Relaxed structures: P2/c ScTaO4(110) on P-43m Cu3VS4(110)

1 cell of ScTaO4(110) on 1 of Cu3VS4(110), with [001] along [001]; the film is strained by +4.8% and +1.4% in the plane and −2.5% along its normal. The learned potential PET-MAD placed the film on the substrate, for up to three pairs of terminations. DFT then relaxed up to 6 Å on each side of the interface, with the rest of the substrate held and the rest of the film rigid, and the same atoms of each slab alone.

The interface (18 Cu, 40 O, 24 S, 10 Sc, 10 Ta and 6 V atoms), relaxed in r2SCAN+rVV10:
108
Lattice="5.3421 0 0 0 7.5549 0 0 0 56" pbc="T T F"
S 3.956 0.12 7.33
Cu 2.902 1.986 7.692
Cu 0 0.023 9.141
S 1.426 5.793 9.102
V 2.669 7.538 9.136
S 1.362 1.861 9.225
S 3.94 7.523 10.942
Cu 2.628 5.657 11.03
Cu 2.695 1.869 11.068
S 3.943 3.78 11.146
S 1.397 1.975 12.945
Cu 0 3.777 12.945
V 2.671 3.777 12.945
S 1.397 5.58 12.945
S 3.945 3.777 14.747
Cu 2.671 1.889 14.834
Cu 2.671 5.666 14.834
S 3.945 0 14.921
Cu 0 0 16.723
V 2.671 0 16.723
S 1.397 1.802 16.723
S 1.397 5.753 16.723
S 3.945 0 18.525
Cu 2.671 1.889 18.611
Cu 2.671 5.666 18.611
S 3.945 3.777 18.698
S 1.397 1.975 20.5
Cu 0 3.777 20.5
V 2.671 3.777 20.5
S 1.397 5.58 20.5
S 3.945 3.777 22.302
Cu 2.671 1.889 22.389
Cu 2.671 5.666 22.389
S 3.945 0 22.476
S 1.384 1.808 24.246
V 2.671 0.012 24.277
S 1.408 5.763 24.308
Cu 0 7.553 24.275
S 3.948 0.051 26.076
Cu 2.678 1.952 26.096
S 3.947 3.845 26.222
Cu 2.663 5.734 26.238
S 1.39 2.019 27.961
V 2.683 3.741 28.03
Cu 0.034 3.83 27.998
S 1.509 5.615 28.207
S 3.949 3.465 29.764
Cu 2.662 5.199 30.232
O 0.145 0.669 30.891
O 0.859 4.901 31.184
Sc 0.448 2.659 31.418
Ta 0.073 6.538 31.664
O 3.624 6.048 31.918
O 2.212 2.154 32.136
O 4.708 2.973 33.166
O 1.039 6.87 33.232
Ta 2.942 2.122 33.825
Sc 2.85 5.955 33.842
O 3.76 0.406 33.99
O 1.937 4.102 34.049
O 4.722 5.393 34.743
O 1.253 1.753 34.814
Ta 0.221 3.708 34.936
Sc 0.225 7.507 35.051
O 3.877 2.778 35.578
O 2.019 6.538 35.689
O 0.945 3.796 36.704
O 4.488 7.548 36.808
Sc 2.752 2.849 37.371
Ta 2.786 6.559 37.427
O 1.768 0.998 37.588
O 3.606 4.868 37.565
O 4.607 2.331 38.384
O 1.102 6.202 38.361
Ta 0.087 0.642 38.526
Sc 0.12 4.35 38.582
O 3.725 7.208 39.143
O 1.926 3.404 39.249
O 0.871 0.644 40.276
O 4.414 4.396 40.38
Sc 2.677 7.253 40.943
Ta 2.712 3.407 40.999
O 3.532 1.716 41.138
O 1.693 5.401 41.16
O 1.027 3.05 41.934
O 4.533 6.734 41.956
Ta 0.013 5.045 42.099
Sc 0.046 1.198 42.154
O 3.651 4.056 42.715
O 1.852 0.252 42.821
O 0.795 5.059 43.832
O 4.293 1.248 43.953
Sc 2.586 4.125 44.496
Ta 2.593 0.313 44.579
O 1.57 2.302 44.736
O 3.426 6.185 44.739
O 4.406 3.61 45.488
O 0.893 7.494 45.48
Ta 5.221 1.916 45.678
Sc 5.291 5.636 45.686
O 3.452 1.045 46.343
O 1.766 4.818 46.357
O 0.574 1.847 47.405
O 4.453 5.471 47.498
Ta 2.727 5.117 47.948
Sc 2.349 1.349 48.035
O 2.238 6.838 48.59
O 2.694 3.353 48.663

The strained slab of P2/c ScTaO4(110) alone (40 O, 10 Sc and 10 Ta atoms), relaxed in r2SCAN+rVV10:
60
Lattice="5.3421 0 0 0 7.5549 0 0 0 32" pbc="T T F"
O 0.111 0.67 7.096
O 0.568 4.744 7.17
Sc 0.447 2.68 7.716
Ta 0.075 6.465 7.809
O 3.696 6.105 8.274
O 2.216 2.188 8.351
O 4.687 2.979 9.416
O 1.021 6.758 9.405
Ta 2.913 2.118 10.081
Sc 2.848 5.948 10.081
O 3.724 0.421 10.276
O 1.905 4.088 10.284
O 1.221 1.724 11.022
O 4.711 5.389 11.029
Ta 0.203 3.708 11.185
Sc 0.206 7.455 11.263
O 3.845 2.781 11.81
O 2.002 6.526 11.929
O 0.943 3.779 12.941
O 4.486 7.531 13.045
Sc 2.749 2.832 13.609
Ta 2.784 6.541 13.664
O 1.766 0.981 13.825
O 3.604 4.851 13.803
O 4.605 2.314 14.621
O 1.099 6.185 14.599
Ta 0.085 0.625 14.764
Sc 0.118 4.333 14.82
O 3.723 7.191 15.381
O 1.924 3.387 15.486
O 0.869 0.627 16.514
O 4.412 4.379 16.618
Ta 2.71 3.389 17.237
Sc 2.675 7.235 17.181
O 3.53 1.699 17.375
O 1.691 5.384 17.398
O 1.025 3.033 18.171
O 4.531 6.717 18.194
Ta 0.01 5.027 18.336
Sc 0.043 1.181 18.392
O 3.649 4.039 18.953
O 1.849 0.235 19.059
O 0.793 5.042 20.07
O 4.29 1.23 20.191
Sc 2.584 4.108 20.734
Ta 2.591 0.296 20.817
O 1.568 2.285 20.974
O 3.424 6.168 20.977
O 4.404 3.593 21.726
O 0.89 7.476 21.718
Ta 5.219 1.899 21.916
Sc 5.288 5.618 21.924
O 3.45 1.028 22.581
O 1.764 4.801 22.595
O 0.572 1.83 23.643
O 4.451 5.453 23.736
Ta 2.724 5.1 24.186
Sc 2.347 1.332 24.272
O 2.236 6.821 24.828
O 2.692 3.336 24.901
